Relaxed structures: Ni6In2N

One point defect at a time was put into Ni6In2N: In vacancy; N interstitial; H interstitial. The perfect cell has 36 atoms. Its lattice was held, and the atoms relaxed.

A neutral In vacancy in Ni6In2N (P4/mmm), 36-atom cell, relaxed in r2SCAN:
{"group": "I4mm", "cell": {"a": 7.557, "c": 15.066}, "sites": [["In", "2a", 0, 0, 0.1201], ["In", "2a", 0, 0, 0.6188], ["In", "2a", 0, 0, 0.8806], ["In", "4b", 0, 0.5, 0.1148], ["In", "4b", 0, 0.5, 0.3826], ["N", "8c", 0.2473, 0.2473, 0.2528], ["Ni", "8c", 0.246, 0.246, 0.3784], ["Ni", "8c", 0.2495, 0.2495, 0.6244], ["Ni", "8d", 0, 0.2392, 0.4954], ["Ni", "8d", 0, 0.2483, 0.9995], ["Ni", "8d", 0, 0.2501, 0.7509], ["Ni", "8d", 0, 0.254, 0.2496]]}

A neutral In vacancy in Ni6In2N (P4/mmm), 36-atom cell, relaxed in PBEsol:
{"group": "I4mm", "cell": {"a": 7.527, "c": 14.999}, "sites": [["In", "2a", 0, 0, 0.1204], ["In", "2a", 0, 0, 0.619], ["In", "2a", 0, 0, 0.8802], ["In", "4b", 0, 0.5, 0.1149], ["In", "4b", 0, 0.5, 0.3826], ["N", "8c", 0.2473, 0.2473, 0.2527], ["Ni", "8c", 0.2457, 0.2457, 0.3782], ["Ni", "8c", 0.2497, 0.2497, 0.6246], ["Ni", "8d", 0, 0.2392, 0.4955], ["Ni", "8d", 0, 0.2481, 0.9995], ["Ni", "8d", 0, 0.2503, 0.7507], ["Ni", "8d", 0, 0.2544, 0.2499]]}

A neutral In vacancy in Ni6In2N (P4/mmm), 36-atom cell, relaxed in r2SCAN+rVV10:
{"group": "I4mm", "cell": {"a": 7.533, "c": 14.991}, "sites": [["In", "2a", 0, 0, 0.1201], ["In", "2a", 0, 0, 0.6192], ["In", "2a", 0, 0, 0.8804], ["In", "4b", 0, 0.5, 0.1151], ["In", "4b", 0, 0.5, 0.3824], ["N", "8c", 0.2474, 0.2474, 0.2528], ["Ni", "8c", 0.2456, 0.2456, 0.3788], ["Ni", "8c", 0.2494, 0.2494, 0.6239], ["Ni", "8d", 0, 0.2389, 0.4954], ["Ni", "8d", 0, 0.2484, 0.9995], ["Ni", "8d", 0, 0.2502, 0.7509], ["Ni", "8d", 0, 0.2532, 0.2498]]}

A neutral N interstitial in Ni6In2N (P4/mmm), 36-atom cell, relaxed in r2SCAN:
37
Lattice="0 7.5569 0 -7.5569 0 0 3.7785 3.7785 7.5329" pbc="T T T"
Ni -3.778 1.889 0.014
Ni 0 3.673 1.811
Ni 0 7.663 1.811
In -5.659 1.889 1.936
In -1.898 1.889 1.936
Ni -3.778 3.763 1.904
In -5.939 5.668 1.926
N -3.778 5.668 1.938
In -1.618 5.668 1.926
Ni -3.778 7.572 1.904
Ni -3.778 1.889 3.72
Ni 0 1.889 3.714
Ni -1.854 3.771 3.728
Ni 1.854 3.771 3.728
Ni -1.854 7.565 3.728
Ni 1.854 7.565 3.728
Ni -3.778 5.668 3.755
Ni 0 5.668 3.835
Ni -3.778 3.791 5.545
In -1.884 5.668 5.526
In 1.884 5.668 5.526
Ni -3.778 7.544 5.545
In -1.887 9.446 5.491
In 1.887 9.446 5.491
Ni 0 3.763 5.581
Ni 0 7.573 5.581
N -3.778 3.787 7.437
Ni -3.778 5.668 7.444
N -3.778 7.549 7.437
Ni -3.778 9.446 7.378
Ni 0 9.446 7.448
Ni -1.896 3.782 7.461
N 0 3.792 7.472
Ni 1.896 3.782 7.461
N 0 7.543 7.472
Ni -1.896 7.553 7.461
Ni 1.896 7.553 7.461

A neutral N interstitial in Ni6In2N (P4/mmm), 36-atom cell, relaxed in PBEsol:
37
Lattice="0 7.5272 0 -7.5272 0 0 3.7636 3.7636 7.4994" pbc="T T T"
Ni -3.764 1.882 0.004
Ni 0 3.657 1.812
Ni 0 7.634 1.812
In -5.633 1.882 1.927
In -1.894 1.882 1.927
Ni -3.764 3.743 1.894
In -5.914 5.645 1.912
N -3.764 5.645 1.919
In -1.613 5.645 1.912
Ni -3.764 7.547 1.894
Ni -3.764 1.882 3.708
Ni 0 1.882 3.698
Ni -1.852 3.76 3.71
Ni 1.852 3.76 3.71
Ni -3.764 5.645 3.733
Ni -1.852 7.531 3.71
Ni 1.852 7.531 3.71
Ni 0 5.645 3.817
Ni -3.764 3.778 5.529
In -1.881 5.645 5.504
In 1.881 5.645 5.504
Ni -3.764 7.513 5.529
In -1.88 9.409 5.466
In 1.88 9.409 5.466
Ni 0 3.752 5.552
Ni 0 7.539 5.552
Ni -3.764 9.409 7.339
N -3.764 3.771 7.413
Ni -1.886 3.766 7.432
N 0 3.775 7.437
Ni 1.886 3.766 7.432
Ni -3.764 5.645 7.421
N -3.764 7.52 7.413
Ni -1.886 7.525 7.432
N 0 7.516 7.437
Ni 1.886 7.525 7.432
Ni 0 9.409 7.388

A neutral N interstitial in Ni6In2N (P4/mmm), 36-atom cell, relaxed in r2SCAN+rVV10:
37
Lattice="0 7.5325 0 -7.5325 0 0 3.7663 3.7663 7.4953" pbc="T T T"
Ni -3.766 1.883 0.014
Ni 0 3.662 1.812
Ni 0 7.637 1.812
In -5.642 1.883 1.924
In -1.891 1.883 1.924
Ni -3.766 3.747 1.902
In -5.918 5.649 1.911
N -3.766 5.649 1.924
In -1.614 5.649 1.911
Ni -3.766 7.552 1.902
Ni -3.766 1.883 3.702
Ni 0 1.883 3.697
Ni -1.852 3.761 3.707
Ni 1.852 3.761 3.707
Ni -3.766 5.649 3.739
Ni -1.852 7.538 3.707
Ni 1.852 7.538 3.707
Ni 0 5.649 3.813
Ni -3.766 3.778 5.513
Ni 0 3.751 5.545
In -1.877 5.649 5.502
In 1.877 5.649 5.502
Ni -3.766 7.521 5.513
Ni 0 7.548 5.545
In -1.882 9.416 5.465
In 1.882 9.416 5.465
Ni -3.766 9.416 7.339
N -3.766 3.774 7.403
Ni -1.889 3.769 7.425
N 0 3.779 7.435
Ni 1.889 3.769 7.425
Ni -3.766 5.649 7.406
N -3.766 7.525 7.403
Ni -1.889 7.53 7.425
N 0 7.519 7.435
Ni 1.889 7.53 7.425
Ni 0 9.416 7.403

A neutral H interstitial in Ni6In2N (P4/mmm), 36-atom cell, relaxed in r2SCAN:
{"group": "I4/mmm", "cell": {"a": 7.557, "c": 15.066}, "sites": [["H", "2a", 0, 0, 0], ["In", "16m", 0.2491, 0.2491, 0.381], ["N", "4d", 0, 0.5, 0.25], ["N", "4e", 0, 0, 0.2506], ["Ni", "4e", 0, 0, 0.1245], ["Ni", "4e", 0, 0, 0.3766], ["Ni", "8g", 0, 0.5, 0.1236], ["Ni", "8i", 0, 0.2525, 0], ["Ni", "8j", 0, 0.25, 0.5], ["Ni", "16n", 0, 0.2501, 0.2496]]}

A neutral H interstitial in Ni6In2N (P4/mmm), 36-atom cell, relaxed in PBEsol:
{"group": "I4/mmm", "cell": {"a": 7.527, "c": 14.999}, "sites": [["H", "2b", 0, 0, 0.5], ["In", "16m", 0.2492, 0.2492, 0.1191], ["N", "4d", 0, 0.5, 0.25], ["N", "4e", 0, 0, 0.2491], ["Ni", "4e", 0, 0, 0.1232], ["Ni", "4e", 0, 0, 0.375], ["Ni", "8g", 0, 0.5, 0.1237], ["Ni", "8i", 0, 0.2501, 0], ["Ni", "8j", 0, 0.2525, 0.5], ["Ni", "16n", 0, 0.2501, 0.2503]]}

A neutral H interstitial in Ni6In2N (P4/mmm), 36-atom cell, relaxed in r2SCAN+rVV10:
{"group": "I4/mmm", "cell": {"a": 7.533, "c": 14.991}, "sites": [["H", "2a", 0, 0, 0], ["In", "16m", 0.2492, 0.2492, 0.3809], ["N", "4d", 0, 0.5, 0.25], ["N", "4e", 0, 0, 0.2508], ["Ni", "4e", 0, 0, 0.1243], ["Ni", "4e", 0, 0, 0.3772], ["Ni", "8g", 0, 0.5, 0.1231], ["Ni", "8i", 0, 0.2528, 0], ["Ni", "8j", 0, 0.2499, 0.5], ["Ni", "16n", 0, 0.2501, 0.2497]]}
